Computed properties of Ir4B (R-3m)

This crystal was modelled from Pt4B (R-3m; itself a constructed crystal) by replacing Pt by Ir.

Method
Structure relaxed by r2SCAN in the program VASP. Also run on that structure: the hybrid HSE06 (VASP). Relaxed separately: the machine-learned potential PET-OMAD-S.

Computing times, on virtual CPUs of a shared Intel Xeon server
Method | k-points | One run
r2SCAN (VASP) | 7×7×7 | not given
r2SCAN (GPAW) | 7×7×7 | 6 min on 6 CPUs
SCAN+rVV10 (VASP) | 7×7×7 | not given
HSE06 (VASP) | 6×6×6 | not given
PET-OMAD-S | n/a | under 1 s on 1 CPU
One run is the wall time to compute the 10-atom cell from scratch, at fixed geometry with those k-points, plus any analysis of its bands, orbitals and charges, which differs between methods. HSE06 (VASP) takes its exact exchange from every second k-point along each axis.

HSE06 tends to make a metal's bands too wide and its moments too large, so a GGA is often nearer to measurement. The density of states is a broadened average over interpolated bands, and can be 20% or more from the value at the Fermi level itself.

Structure
The crystal is trigonal (R-3m). Its primitive cell in extended XYZ format, in Å:
10
Lattice="2.7467 1.5858 5.0859 -2.7467 1.5858 5.0859 0 -3.1717 5.0859" pbc="T T T"
B 0 0 5.062
B 0 0 10.196
Ir 0 0 1.233
Ir 0 0 14.025
Ir -1.36 0.785 8.742
Ir 1.36 -0.785 6.516
Ir 0 -1.571 8.742
Ir 0 1.571 6.516
Ir 1.36 0.785 8.742
Ir -1.36 -0.785 6.516

Properties
Property | Method and value
Formation energy (eV/atom) | r2SCAN gives 0.017, PET-OMAD-S gives 0.030
Volume per atom (Å³) | r2SCAN gives 13.29, PET-OMAD-S gives 13.03
Bulk modulus (GPa) | PET-OMAD-S gives 330
Density of states at E_F (states/eV per atom) | r2SCAN gives 0.88, HSE06 gives 0.58

It has no band gap in r2SCAN, and the states at the Fermi level are mainly Ir d. It has none in HSE06 either.

Stability
At 0 K, PET-OMAD-S finds no imaginary vibration in a supercell of 80 atoms.